Relaxed structures: Pnma BaBr2(001) on P63/mmc WS2(0001)

2 cells of BaBr2(001) on 9 of WS2(0001), with [110] along [11-20]; the film is strained by −0.1% and −3.8% in the plane and +2.1% along its normal. The learned potential PET-MAD placed the film on the substrate, for up to three pairs of terminations. DFT then relaxed up to 6 Å on each side of the interface, with the rest of the substrate held and the rest of the film rigid, and the same atoms of each slab alone.

The interface (16 Ba, 32 Br, 72 S and 36 W atoms), relaxed in r2SCAN+rVV10:
156
Lattice="9.5022 0 0 -4.7511 8.2292 0 0 0 56" pbc="T T F"
S 1.585 0.913 6.52
S 4.752 0.913 6.52
S 7.92 0.913 6.52
S 0.001 3.656 6.52
S 3.169 3.656 6.52
S 6.336 3.656 6.52
S -1.583 6.399 6.52
S 1.585 6.399 6.52
S 4.752 6.399 6.52
W -0.001 1.827 8.082
W 3.167 1.827 8.082
W 6.334 1.827 8.082
W -1.584 4.57 8.082
W 1.583 4.57 8.082
W 4.751 4.57 8.082
W -3.168 7.314 8.082
W 0 7.314 8.082
W 3.167 7.314 8.082
S 1.584 0.914 9.644
S 4.751 0.914 9.644
S 7.919 0.914 9.644
S 0 3.657 9.644
S 3.168 3.657 9.644
S 6.335 3.657 9.644
S -1.584 6.4 9.644
S 1.584 6.4 9.644
S 4.751 6.4 9.644
S 0 1.829 12.697
S 3.167 1.829 12.697
S 6.335 1.829 12.697
S -1.584 4.572 12.697
S 1.584 4.572 12.697
S 4.751 4.572 12.697
S -3.167 7.315 12.697
S 0 7.315 12.697
S 3.167 7.315 12.697
W 1.584 0.914 14.259
W 4.751 0.914 14.259
W 7.918 0.914 14.259
W 0 3.657 14.259
W 3.167 3.657 14.259
W 6.335 3.657 14.259
W -1.584 6.401 14.259
W 1.584 6.401 14.259
W 4.751 6.401 14.259
S 0 1.829 15.82
S 3.167 1.829 15.82
S 6.335 1.829 15.82
S -1.584 4.572 15.82
S 1.584 4.572 15.82
S 4.751 4.572 15.82
S -3.167 7.315 15.82
S 0 7.315 15.82
S 3.167 7.315 15.82
S 1.584 0.914 18.907
S 4.751 0.914 18.907
S 7.918 0.914 18.907
S 0 3.657 18.907
S 3.167 3.657 18.907
S 6.335 3.657 18.907
S -1.584 6.401 18.907
S 1.584 6.401 18.907
S 4.751 6.401 18.907
W 0 1.829 20.468
W 3.167 1.829 20.468
W 6.335 1.829 20.468
W -1.584 4.572 20.468
W 1.584 4.572 20.468
W 4.751 4.572 20.468
W -3.167 7.315 20.468
W 0 7.315 20.468
W 3.167 7.315 20.468
S 1.584 0.914 22.03
S 4.751 0.914 22.03
S 7.918 0.914 22.03
S 0 3.657 22.03
S 3.167 3.657 22.03
S 6.335 3.657 22.03
S -1.584 6.401 22.03
S 1.584 6.401 22.03
S 4.751 6.401 22.03
S -0.009 1.828 25.106
S 3.15 1.842 25.097
S 6.337 1.833 25.102
S -1.591 4.559 25.103
S 1.576 4.569 25.109
S 4.737 4.574 25.117
S -3.192 7.315 25.098
S -0.004 7.311 25.08
S 3.161 7.315 25.109
W 4.737 0.916 26.637
W -1.597 6.404 26.639
W 1.576 0.913 26.664
W 7.916 0.91 26.676
W -0.003 3.653 26.676
W 3.155 3.661 26.68
W 6.322 3.659 26.673
W 1.573 6.401 26.666
W 4.737 6.401 26.681
S 0.005 1.82 28.234
S 3.165 1.82 28.228
S 6.311 1.819 28.22
S -1.591 4.588 28.221
S 1.572 4.579 28.243
S -3.166 7.312 28.229
S -0.027 7.325 28.192
S 3.15 7.314 28.243
S 4.742 4.571 28.251
Br -1.431 2.625 31.16
Br 1.009 6.693 31.228
Ba 5.118 1.57 31.582
Br 2.314 3.193 31.643
Ba -2.004 5.708 31.586
Br 4.693 7.323 31.646
Br 3.091 0.013 33.404
Br 5.476 4.117 33.39
Ba 0.344 1.598 33.767
Ba 2.744 5.695 33.796
Br 6.661 0.693 34.402
Br -0.469 4.806 34.404
Br 3.135 2.733 35.958
Br 5.511 6.848 35.958
Ba 6.317 3.638 36.44
Ba -0.81 7.752 36.44
Br -0.386 2.009 36.954
Br 1.99 6.124 36.954
Br 5.9 1.121 38.409
Br -1.227 5.236 38.409
Ba 1.575 3.607 38.917
Ba 3.951 7.721 38.917
Br 2.38 0.398 39.4
Br 4.755 4.513 39.4
Br -1.181 2.454 41.027
Br 1.194 6.568 41.027
Ba 5.138 1.546 41.511
Ba -1.988 5.66 41.511
Br 2.338 3.174 42.02
Br 4.714 7.288 42.02
Br 5.555 4.062 43.475
Br -1.572 8.177 43.475
Ba 0.378 1.575 43.987
Ba 2.754 5.69 43.987
Br 6.699 0.67 44.468
Br -0.427 4.785 44.468
Br 3.122 2.725 46.069
Br 5.498 6.84 46.069
Ba 6.282 3.643 46.712
Ba -0.844 7.758 46.712
Br -0.451 2.063 47.01
Br 1.925 6.178 47.01
Br 5.895 1.125 48.781
Ba 1.598 3.621 48.809
Br -1.231 5.239 48.781
Ba 3.973 7.736 48.809
Br 2.091 0.594 49.553
Br 4.467 4.709 49.553

The strained slab of Pnma BaBr2(001) alone (16 Ba and 32 Br atoms), relaxed in r2SCAN+rVV10:
48
Lattice="9.5022 0 0 -4.7511 8.2292 0 0 0 32" pbc="T T F"
Br -1.488 2.647 6.654
Br 0.887 6.761 6.654
Ba 5.145 1.559 7.401
Br 2.325 3.188 7.437
Ba -1.982 5.674 7.401
Br 4.7 7.303 7.437
Br 5.479 4.11 9.205
Br -1.647 8.225 9.205
Ba 0.341 1.591 9.505
Ba 2.716 5.706 9.505
Br 6.677 0.674 10.138
Br -0.45 4.789 10.138
Br 3.127 2.731 11.751
Br 5.503 6.846 11.751
Ba 6.309 3.636 12.233
Ba -0.818 7.75 12.233
Br -0.394 2.007 12.747
Br 1.982 6.122 12.747
Br 5.892 1.119 14.201
Br -1.235 5.234 14.201
Ba 1.567 3.605 14.71
Ba 3.943 7.719 14.71
Br 2.372 0.396 15.192
Br 4.747 4.511 15.192
Br -1.189 2.451 16.819
Br 1.186 6.566 16.819
Ba 5.13 1.544 17.304
Ba -1.996 5.658 17.304
Br 2.33 3.172 17.813
Br 4.706 7.286 17.813
Br 5.547 4.06 19.267
Br -1.58 8.175 19.267
Ba 0.371 1.573 19.779
Ba 2.746 5.688 19.779
Br 6.691 0.668 20.26
Br -0.435 4.783 20.26
Br 3.114 2.724 21.861
Br 5.49 6.838 21.861
Ba 6.274 3.641 22.505
Ba -0.852 7.756 22.505
Br -0.459 2.061 22.803
Br 1.917 6.176 22.803
Br 5.887 1.123 24.573
Ba 1.59 3.619 24.602
Br -1.239 5.237 24.573
Ba 3.966 7.734 24.602
Br 2.083 0.592 25.346
Br 4.459 4.707 25.346
